Relaxed structures: I4/mcm Ni2B(211) on P4/nmm HfSiS(001)

2 cells of Ni2B(211) on 4 of HfSiS(001), with [11-3] along [100]; the film is strained by −2.0% and −3.3% in the plane and +2.8% along its normal. The learned potential PET-MAD placed the film on the substrate, for up to three pairs of terminations. DFT then relaxed up to 6 Å on each side of the interface, with the rest of the substrate held and the rest of the film rigid, and the same atoms of each slab alone.

The interface (24 B, 16 Hf, 48 Ni, 16 S and 16 Si atoms), relaxed in r2SCAN+rVV10:
120
Lattice="-7.0297 0 0 -3.5148 -7.0297 0 0 0 40.32" pbc="T T F"
S -8.788 -7.027 6.889
S -5.273 -7.027 6.889
S -5.273 -3.512 6.889
S -1.758 -3.512 6.889
Hf -7.03 -5.271 7.864
Hf -3.515 -5.271 7.864
Hf -7.03 -1.756 7.864
Hf -3.515 -1.756 7.864
Si -7.033 -7.028 9.976
Si -3.518 -7.028 9.976
Si -8.788 -5.271 9.976
Si -5.273 -5.271 9.976
Si -7.033 -3.514 9.976
Si -3.518 -3.514 9.976
Si -5.273 -1.756 9.976
Si -1.759 -1.756 9.976
Hf -5.272 -3.515 12.1
Hf -1.757 -3.515 12.1
Hf -5.272 0 12.1
Hf -1.757 0 12.1
S -7.03 -5.272 12.989
S -3.515 -5.272 12.989
S -7.03 -1.757 12.989
S -3.515 -1.757 12.989
S -5.272 -3.515 14.922
S -1.757 -3.515 14.922
S -5.272 0 14.922
S -1.757 0 14.922
Hf -7.03 -5.272 15.811
Hf -3.515 -5.272 15.811
Hf -7.03 -1.757 15.811
Hf -3.515 -1.757 15.811
Si -5.275 -5.269 17.949
Si -10.542 -7.028 17.953
Si -7.029 -7.027 17.959
Si -8.783 -5.268 17.953
Si -7.033 -3.511 17.957
Si -3.519 -3.512 17.956
Si -5.27 -1.753 17.959
Si -1.759 -1.752 17.956
Hf -8.774 -7.028 20.094
Hf -5.299 -7.02 20.085
Hf -8.779 -3.521 20.094
Hf -5.264 -3.508 20.089
S -3.498 -5.289 20.885
S -7.05 -1.767 20.926
S -7.036 -5.25 21.037
S -3.501 -1.729 21.013
Ni -5 -2.035 22.718
Ni -2.644 -0.905 22.844
Ni -7.983 -4.408 22.858
Ni -5.8 -5.543 23.035
Ni -3.349 -5.517 23.01
B -4.615 -3.928 22.973
B -6.294 -0.403 22.997
Ni -7.443 -2.018 23.055
Ni -8.122 -6.657 23.512
Ni -2.839 -3.131 23.554
B -6.268 -3.597 23.694
B -1.018 -0.086 23.662
B -6.37 -6.92 24.624
B -8.104 -3.397 24.621
Ni -4.616 -3.934 24.919
Ni -6.377 -0.404 24.931
Ni -9.345 -5.014 25.149
Ni -6.952 -5.025 25.135
Ni -4.093 -1.506 25.097
Ni -1.676 -1.511 25.114
Ni -4.677 -6.109 25.501
Ni -6.425 -2.592 25.516
B -8.15 -6.623 25.656
B -2.902 -3.095 25.675
B -9.985 -6.353 26.693
B -4.706 -2.841 26.682
Ni -6.456 -6.904 26.8
Ni -8.221 -3.385 26.804
Ni -5.285 -0.961 27.143
Ni -5.91 -4.474 27.175
Ni -3.538 -4.477 27.158
Ni -0.637 -0.962 27.172
Ni -8.253 -5.569 27.509
Ni -2.982 -2.05 27.509
B -4.745 -6.09 27.684
B -6.503 -2.575 27.684
B -6.53 -5.837 28.66
B -1.258 -2.322 28.66
Ni -10.051 -6.355 28.826
Ni -4.779 -2.84 28.826
Ni -7.133 -3.938 29.157
Ni -2.471 -3.938 29.171
Ni -4.228 -0.423 29.171
Ni -1.861 -0.423 29.157
Ni -4.823 -5.025 29.519
Ni -6.58 -1.51 29.519
B -8.326 -5.559 29.661
B -3.054 -2.044 29.661
B -3.131 -5.311 30.679
B -4.889 -1.796 30.679
Ni -6.619 -5.812 30.817
Ni -1.347 -2.297 30.817
Ni -8.971 -6.913 31.156
Ni -4.321 -6.91 31.168
Ni -6.079 -3.395 31.168
Ni -3.699 -3.398 31.156
Ni -8.438 -4.486 31.442
Ni -3.166 -0.972 31.442
B -4.905 -5.024 31.679
B -6.662 -1.509 31.679
Ni -3.173 -5.293 32.822
B -6.813 -4.8 32.821
Ni -4.931 -1.778 32.822
B -1.541 -1.286 32.821
Ni -7.955 -6.37 33.224
Ni -5.54 -6.387 33.183
Ni -7.297 -2.873 33.183
Ni -2.682 -2.855 33.224
Ni -5.074 -4.023 33.377
Ni -6.832 -0.508 33.377
B -8.505 -4.451 33.474
B -3.233 -0.936 33.474

The strained slab of I4/mcm Ni2B(211) alone (24 B and 48 Ni atoms), relaxed in r2SCAN+rVV10:
72
Lattice="-7.0297 0 0 -3.5148 -7.0297 0 0 0 24" pbc="T T F"
B -4.56 -3.956 6.697
B -6.316 -0.442 6.696
Ni -7.982 -4.384 6.772
Ni -2.71 -0.869 6.774
Ni -3.345 -5.551 6.93
Ni -5.103 -2.036 6.931
Ni -5.761 -5.544 6.968
Ni -7.519 -2.029 6.967
Ni -8.129 -6.632 7.346
B -6.246 -3.618 7.335
Ni -2.857 -3.118 7.346
B -0.973 -0.103 7.33
B -6.392 -6.911 8.482
B -8.148 -3.396 8.481
Ni -4.615 -3.92 8.715
Ni -6.373 -0.405 8.714
Ni -9.359 -5.014 8.991
Ni -6.969 -5.018 8.982
Ni -4.087 -1.499 8.992
Ni -1.697 -1.504 8.981
Ni -4.678 -6.115 9.333
Ni -6.436 -2.6 9.333
B -8.169 -6.618 9.495
B -2.897 -3.103 9.495
B -9.992 -6.369 10.506
B -4.72 -2.854 10.507
Ni -6.465 -6.908 10.639
Ni -8.222 -3.393 10.638
Ni -5.919 -4.476 11.006
Ni -3.549 -4.481 10.992
Ni -5.307 -0.966 10.992
Ni -0.647 -0.962 11.005
Ni -8.264 -5.575 11.342
Ni -2.992 -2.06 11.342
B -4.758 -6.092 11.514
B -6.516 -2.577 11.514
B -6.543 -5.84 12.49
B -1.27 -2.325 12.49
Ni -10.064 -6.358 12.656
Ni -4.792 -2.843 12.656
Ni -7.146 -3.941 12.987
Ni -2.484 -3.941 13.002
Ni -4.241 -0.426 13.002
Ni -1.874 -0.426 12.987
Ni -4.836 -5.028 13.35
Ni -6.593 -1.513 13.35
B -8.339 -5.561 13.491
B -3.067 -2.047 13.491
B -3.144 -5.314 14.509
B -4.902 -1.799 14.509
Ni -6.632 -5.815 14.648
Ni -1.36 -2.3 14.648
Ni -8.984 -6.916 14.986
Ni -4.334 -6.912 14.998
Ni -6.091 -3.398 14.998
Ni -3.712 -3.401 14.986
Ni -8.451 -4.489 15.273
Ni -3.179 -0.974 15.273
B -4.918 -5.027 15.509
B -6.675 -1.512 15.509
Ni -3.186 -5.295 16.652
B -6.826 -4.803 16.651
Ni -4.943 -1.781 16.652
B -1.553 -1.288 16.651
Ni -5.553 -6.39 17.014
Ni -7.31 -2.875 17.014
Ni -7.968 -6.372 17.055
Ni -2.695 -2.857 17.055
Ni -5.087 -4.026 17.207
Ni -6.845 -0.511 17.207
B -8.518 -4.454 17.305
B -3.246 -0.939 17.305
